Relaxed structures from a DFT study of the 180° domain wall on (010) in polar orthorhombic (Pca21) Zr0.982Si0.018O2

They can include metastable forms and reference structures, such as a clean host or a free molecule. Learned potentials proposed many of the starting structures, and made any amorphous part.

The alloy with the wall at one place (O112SiZr55), relaxed in r2SCAN+rVV10:
168
Lattice="5.0762 5.2802 0 -5.0762 5.2802 0 0.1536 0.0326 35.2782" pbc="T T T"
O -1.266 1.375 0.225
O -3.804 6.535 0.226
O 1.272 6.535 0.226
O -1.266 6.655 0.225
Zr 0.034 2.812 1.161
Zr -2.504 5.099 1.162
Zr 2.572 5.099 1.162
Zr 0.034 8.092 1.161
O -3.147 3.309 2.134
O 1.929 3.309 2.134
O -0.608 4.604 2.134
O -0.608 9.884 2.134
O -0.596 1.964 2.907
O -3.133 5.951 2.907
O 1.943 5.951 2.907
O -0.596 7.244 2.907
Zr 0.06 0.169 3.867
Zr 0.06 5.449 3.867
Zr -2.478 7.748 3.868
Zr 2.598 7.748 3.868
O -1.208 3.879 4.838
O -3.746 4.04 4.838
O 1.33 4.04 4.838
O -1.208 9.159 4.839
O 1.333 1.401 5.252
O -1.205 6.519 5.252
O 3.871 6.518 5.252
O 1.333 6.681 5.251
Zr 0.061 2.811 6.212
Zr -2.477 5.11 6.212
Zr 2.599 5.11 6.213
Zr 0.061 8.091 6.211
O -3.133 3.316 7.184
O 1.943 3.317 7.184
O -0.593 4.606 7.183
O -0.595 9.885 7.185
O -0.601 1.97 7.956
O -3.139 5.954 7.955
O 1.937 5.955 7.955
O -0.603 7.25 7.955
Zr 0.044 0.178 8.918
Zr 0.042 5.461 8.918
Zr -2.495 7.746 8.918
Zr 2.582 7.748 8.918
O 1.285 3.906 9.87
O -1.254 4.025 9.864
O 3.82 4.02 9.871
O 1.284 9.187 9.867
O 1.312 1.383 10.304
O -1.226 6.549 10.31
O 3.851 6.544 10.307
O 1.314 6.662 10.305
Zr 0.01 2.819 11.242
Zr 2.551 5.111 11.242
Zr 0.018 8.103 11.247
Zr -2.526 5.112 11.251
O -1.875 3.318 12.212
O 3.223 3.339 12.249
O 0.674 4.599 12.229
O 0.664 9.892 12.227
O 0.651 1.959 12.977
O -1.885 5.965 12.987
O 3.185 5.957 12.989
O 0.65 7.244 12.976
Zr -0.004 5.456 13.949
Zr -2.567 7.76 13.948
Zr 2.524 7.762 13.95
Zr -0.042 0.175 13.954
O 1.249 3.856 14.947
O -1.286 4.065 14.916
O 1.235 9.148 14.921
O 3.761 4.084 15.046
O -1.282 1.461 15.318
O -3.833 6.504 15.307
O 1.264 6.506 15.308
O -1.289 6.726 15.328
Zr 0.017 2.814 16.317
Zr -2.551 5.132 16.261
Zr -0.022 8.106 16.318
Zr 2.517 5.155 16.379
O -1.736 3.453 17.334
O 0.678 4.645 17.264
O 0.742 9.86 17.276
O 3.234 3.34 17.583
O 3.42 6.071 17.931
O 0.868 7.232 17.884
O 0.938 2.038 18.007
O -1.944 6.114 17.973
Si -2.601 7.672 18.809
Zr -0.077 5.602 18.883
Zr 0.107 0.202 18.987
Zr 2.613 7.797 18.971
O 1.689 3.609 19.857
O -1.074 4.21 20.005
O -1.322 7.124 19.965
O 1.408 9.102 19.965
O 4.112 4.378 20.225
O -1.212 1.59 20.308
O -3.719 6.433 20.33
O 1.236 6.444 20.282
Zr 0.227 2.806 21.253
Zr 2.635 5.179 21.308
Zr 0.014 8.109 21.291
Zr -2.465 5.096 21.36
O -1.625 3.38 22.336
O 0.869 4.54 22.268
O -4.153 4.511 22.392
O -1.689 8.685 22.372
O -1.577 6.085 22.873
O 0.893 1.902 22.968
O 3.415 6.01 22.996
O 0.897 7.193 22.953
Zr 0.121 0.175 24.012
Zr 0.153 5.461 23.968
Zr -2.411 7.782 24.007
Zr 2.668 7.791 23.967
O 1.389 3.875 24.979
O -1.146 4.105 24.986
O 3.93 4.087 25.015
O 1.392 9.143 25.016
O -1.147 6.713 25.337
O -1.152 1.454 25.369
O -3.688 6.511 25.371
O 1.383 6.507 25.364
Zr 0.123 2.827 26.354
Zr -2.409 5.131 26.358
Zr 2.662 5.147 26.361
Zr 0.125 8.093 26.358
O -1.704 3.36 27.358
O -4.247 4.594 27.364
O 0.828 4.601 27.354
O -1.717 8.633 27.354
O 0.828 1.962 28.064
O -1.701 6.002 28.061
O 3.367 5.998 28.07
O 0.836 7.239 28.067
Zr 0.135 0.185 29.058
Zr 0.135 5.466 29.058
Zr -2.406 7.777 29.056
Zr 2.673 7.778 29.061
O 1.398 3.892 30.04
O -1.14 4.074 30.04
O 3.936 4.072 30.039
O 1.399 9.171 30.043
O -1.144 1.431 30.44
O -3.681 6.534 30.437
O 1.395 6.535 30.44
O -1.143 6.71 30.437
Zr 0.13 2.832 31.409
Zr -2.409 5.136 31.41
Zr 2.668 5.135 31.41
Zr 0.129 8.111 31.409
O -1.746 3.342 32.383
O 0.791 4.628 32.382
O -1.747 8.621 32.382
O 0.79 9.908 32.382
O 0.802 1.992 33.15
O -1.737 5.979 33.15
O 3.339 5.979 33.15
O 0.801 7.272 33.15
Zr 0.155 0.202 34.114
Zr 0.156 5.482 34.114
Zr -2.383 7.77 34.115
Zr 2.694 7.77 34.115
O -1.085 3.93 35.062
O -3.622 4.045 35.061
O 1.454 4.045 35.061
O -1.085 9.21 35.062

The alloy with the wall at one place (O112SiZr55), relaxed in r2SCAN+rVV10:
168
Lattice="5.0762 5.2802 0 -5.0762 5.2802 0 0.1536 0.0326 35.2782" pbc="T T T"
O -1.183 1.372 0.224
O -3.724 6.531 0.23
O 1.351 6.531 0.23
O -1.183 6.652 0.224
Zr 0.116 2.815 1.15
Zr 0.116 8.095 1.15
Zr -2.423 5.104 1.158
Zr 2.654 5.104 1.158
O -3.07 3.322 2.13
O 2.006 3.322 2.131
O -0.526 4.615 2.129
O -0.526 9.895 2.129
O -0.517 1.984 2.901
O -3.049 5.968 2.903
O 2.028 5.967 2.903
O -0.517 7.264 2.9
Zr 0.139 0.193 3.851
Zr 0.139 5.473 3.851
Zr -2.396 7.772 3.858
Zr 2.68 7.772 3.858
O -1.133 3.908 4.834
O -3.668 4.075 4.833
O 1.408 4.075 4.834
O -1.133 9.188 4.835
O -1.124 1.265 5.24
O -1.125 6.545 5.24
O -3.666 6.722 5.239
O 1.41 6.722 5.238
Zr 0.135 2.847 6.194
Zr -2.407 5.156 6.201
Zr 2.67 5.157 6.201
Zr 0.135 8.128 6.194
O -3.095 3.384 7.196
O 1.98 3.386 7.197
O -0.553 4.634 7.196
O -0.552 9.915 7.196
O -0.549 2.008 7.921
O -3.085 6.028 7.921
O 1.993 6.028 7.92
O -0.552 7.286 7.918
Zr 0.135 0.23 8.894
Zr 0.136 5.511 8.891
Zr -2.401 7.817 8.899
Zr 2.677 7.821 8.901
O -1.134 3.944 9.889
O -3.669 4.126 9.882
O 1.408 4.125 9.885
O -1.135 9.22 9.881
O -1.125 1.303 10.278
O 1.412 1.489 10.281
O -1.124 6.581 10.277
O 1.41 6.77 10.274
Zr 0.138 2.892 11.245
Zr -2.403 5.202 11.249
Zr 2.669 5.198 11.245
Zr 0.13 8.166 11.239
O -3.11 3.432 12.239
O 4.522 4.678 12.234
O 1.981 3.427 12.254
O -0.556 4.677 12.252
O -0.553 2.047 12.961
O -3.083 6.067 12.976
O 1.979 6.072 12.954
O -0.567 7.325 12.965
Zr 0.136 0.266 13.929
Zr 2.66 7.861 13.932
Zr 0.133 5.567 13.951
Zr -2.405 7.86 13.961
O -1.16 3.998 14.927
O -3.68 4.157 14.935
O 1.405 4.176 14.945
O -1.119 9.257 14.915
O -1.134 1.348 15.296
O 1.402 1.508 15.341
O 1.406 6.835 15.297
O -1.125 6.637 15.359
Zr 0.109 2.917 16.279
Zr -2.408 5.208 16.29
Zr 2.699 5.255 16.287
Zr 0.128 8.234 16.322
O 2.079 3.399 17.212
O -3.118 3.518 17.317
O -0.569 4.713 17.26
O 4.543 4.713 17.263
O -0.542 1.994 17.943
O 1.824 6.142 17.898
O -3.01 6.259 18.116
O -0.837 7.48 18.123
Si -2.474 7.807 18.512
Zr 0.02 5.614 19.016
Zr 2.728 7.745 18.999
Zr 0.218 0.227 19.085
O 1.804 3.359 19.727
O -0.935 4.018 19.921
O -3.539 3.817 19.966
O -0.9 9.447 20.112
O -1.121 1.351 20.305
O 1.453 6.532 20.319
O -1.094 6.54 20.463
O -3.756 6.305 20.636
Zr 0.303 2.672 21.31
Zr 2.785 5.046 21.332
Zr 0.177 8.047 21.329
Zr -2.286 5.032 21.355
O 0.929 4.499 22.17
O -1.564 3.235 22.296
O -1.635 8.55 22.349
O -4.087 4.41 22.443
O 3.489 5.896 23.004
O 0.927 7.107 23.017
O 0.898 1.908 23.109
O -1.633 5.885 23.094
Zr -4.821 5.379 24.04
Zr 0.241 5.369 23.989
Zr 2.764 7.703 23.994
Zr -2.298 7.68 24.051
O 1.504 3.824 24.984
O -1.033 3.986 24.999
O 1.517 9.073 25.044
O -1.031 9.274 25.014
O -1.053 1.362 25.387
O 1.494 6.438 25.377
O -3.571 6.452 25.435
O -1.017 6.617 25.407
Zr 0.232 2.755 26.357
Zr -2.288 5.053 26.378
Zr 2.772 5.074 26.367
Zr 0.238 8.028 26.373
O -1.603 3.289 27.372
O -4.151 4.539 27.378
O 0.918 4.543 27.357
O -1.62 8.566 27.359
O 0.911 1.918 28.093
O -1.621 5.936 28.095
O 3.454 5.935 28.088
O 0.929 7.185 28.088
Zr 0.234 0.139 29.064
Zr 0.233 5.414 29.064
Zr -2.311 7.726 29.068
Zr 2.771 7.724 29.076
O 1.498 3.854 30.047
O -1.042 4.026 30.049
O -1.044 9.306 30.044
O 1.5 9.131 30.051
O -1.048 1.387 30.455
O -3.587 6.498 30.454
O 1.489 6.495 30.453
O -1.046 6.667 30.451
Zr 0.224 2.8 31.408
Zr -2.313 5.101 31.414
Zr 2.764 5.1 31.414
Zr 0.222 8.079 31.406
O -1.656 3.313 32.387
O -4.202 4.604 32.384
O 0.875 4.603 32.384
O -1.657 8.592 32.386
O 0.886 1.974 33.157
O -1.658 5.956 33.158
O 3.418 5.955 33.158
O 0.886 7.254 33.156
Zr 0.239 0.189 34.108
Zr 0.239 5.47 34.108
Zr -2.3 7.757 34.116
Zr 2.776 7.757 34.116
O -1.004 3.925 35.063
O -3.539 4.039 35.057
O 1.538 4.039 35.057
O -1.004 9.204 35.063

The alloy with the wall at one place (O112SiZr55), relaxed in r2SCAN+rVV10:
168
Lattice="5.0762 5.2802 0 -5.0762 5.2802 0 0.1536 0.0326 35.2782" pbc="T T T"
O -1.208 1.374 0.223
O -3.747 6.535 0.223
O 1.329 6.535 0.223
O -1.208 6.655 0.223
Zr 0.096 2.813 1.156
Zr -2.442 5.097 1.156
Zr 2.634 5.098 1.156
Zr 0.096 8.094 1.155
O -3.078 3.307 2.122
O 1.998 3.307 2.122
O -0.54 4.605 2.122
O -0.54 9.885 2.123
O -0.52 1.961 2.893
O -3.058 5.952 2.894
O 2.018 5.952 2.893
O -0.52 7.241 2.894
Zr 0.142 0.165 3.856
Zr 0.142 5.445 3.856
Zr -2.395 7.749 3.856
Zr 2.68 7.749 3.856
O -1.12 3.872 4.825
O -3.658 4.043 4.825
O 1.419 4.043 4.825
O -1.12 9.152 4.826
O -1.12 1.23 5.229
O -1.12 6.511 5.23
O -3.658 6.685 5.23
O 1.418 6.685 5.23
Zr 0.149 2.805 6.197
Zr -2.389 5.112 6.198
Zr 2.687 5.111 6.197
Zr 0.149 8.085 6.198
O -3.073 3.334 7.189
O 2 3.336 7.194
O -0.535 4.584 7.19
O -0.537 9.862 7.191
O -0.524 1.941 7.902
O -3.058 5.976 7.907
O 2.014 5.977 7.906
O -0.519 7.223 7.909
Zr 0.18 0.159 8.894
Zr 0.18 5.439 8.894
Zr -2.359 7.762 8.898
Zr 2.716 7.756 8.891
O -1.077 3.855 9.879
O -3.621 4.056 9.883
O 1.462 4.069 9.894
O -1.083 9.139 9.89
O -1.082 1.211 10.251
O -1.076 6.496 10.262
O -3.619 6.711 10.257
O 1.462 6.702 10.268
Zr 0.173 2.803 11.245
Zr -2.347 5.118 11.249
Zr 0.187 8.078 11.248
Zr 2.72 5.138 11.259
O -3.098 3.355 12.271
O 1.946 3.389 12.299
O -0.552 4.548 12.295
O -0.574 9.807 12.285
O -0.557 1.893 12.889
O -3.048 5.991 12.897
O -0.508 7.167 12.932
O 2.024 5.972 12.969
Zr -2.29 2.529 13.946
Zr -4.85 5.45 13.926
Zr -2.256 7.82 13.888
Zr 0.246 5.415 13.978
O -1.002 3.807 14.999
O -3.577 4.144 15.011
O -1.025 9.103 14.98
O 1.475 1.607 15.092
O 1.499 4.196 15.198
O -1.032 1.167 15.277
O -1.023 6.466 15.34
O 1.49 6.861 15.266
Zr -2.337 5.18 16.314
Zr 0.31 2.711 16.429
Zr 2.732 5.302 16.423
Zr 0.144 8.066 16.378
O 4.334 4.469 17.392
O -3.66 6.26 17.419
O -3.374 3.633 17.518
O -0.767 4.447 17.473
O -0.985 1.776 17.782
O 1.881 3.541 17.755
O 1.516 6.297 17.784
O -1.134 7.158 18.022
Zr 0.237 0.219 18.837
Si -2.294 8.001 18.9
Zr -2.395 2.622 18.96
Zr 0.094 5.487 19.037
O 1.689 1.835 19.844
O -1.341 8.984 19.897
O -1.122 3.807 20.047
O -3.712 4.303 20.09
O -0.898 1.185 20.32
O 1.276 4.415 20.256
O 1.546 6.909 20.314
O -0.946 6.424 20.547
Zr 0.315 2.828 21.314
Zr -2.269 5.094 21.423
Zr 2.766 5.229 21.362
Zr 0.132 8.1 21.357
O 2.081 3.354 22.336
O -0.533 9.848 22.309
O -3.091 3.351 22.367
O -0.546 4.493 22.441
O -0.549 1.928 23.009
O -3.138 6.068 22.957
O 2.001 5.993 23.068
O -0.505 7.233 23.101
Zr 0.15 0.204 24.024
Zr 2.712 7.782 24.039
Zr 0.172 5.468 24.079
Zr -2.362 7.784 24.054
O 1.418 3.924 25.006
O -1.124 4.032 25.031
O 3.951 4.041 24.992
O 1.416 9.223 24.994
O -1.087 1.281 25.425
O -1.099 6.558 25.447
O -3.632 6.671 25.397
O 1.453 6.688 25.44
Zr 0.151 2.83 26.38
Zr -2.394 5.123 26.387
Zr 2.692 5.131 26.384
Zr 0.155 8.123 26.374
O -4.28 4.629 27.347
O 0.802 4.629 27.344
O -1.737 8.614 27.34
O -1.736 3.332 27.355
O 0.807 1.984 28.11
O -1.744 5.972 28.125
O 3.34 5.976 28.117
O 0.794 7.272 28.116
Zr 0.153 0.196 29.086
Zr 0.151 5.475 29.079
Zr -2.383 7.772 29.081
Zr 2.688 7.772 29.086
O 1.425 3.904 30.04
O -1.113 4.062 30.044
O 3.963 4.062 30.041
O 1.424 9.187 30.042
O -1.112 1.423 30.459
O -3.651 6.546 30.459
O 1.424 6.543 30.458
O -1.113 6.705 30.46
Zr 0.164 2.836 31.419
Zr -2.374 5.136 31.42
Zr 2.7 5.134 31.419
Zr 0.162 8.114 31.42
O -1.717 3.34 32.381
O -4.256 4.632 32.38
O 0.821 4.631 32.38
O -1.717 8.62 32.38
O 0.839 1.997 33.157
O -1.699 5.975 33.157
O 3.376 5.975 33.156
O 0.839 7.277 33.156
Zr 0.205 0.205 34.12
Zr 0.206 5.485 34.12
Zr -2.333 7.768 34.121
Zr 2.744 7.768 34.12
O -1.028 3.927 35.054
O -3.565 4.048 35.053
O 1.511 4.048 35.053
O -1.028 9.207 35.053
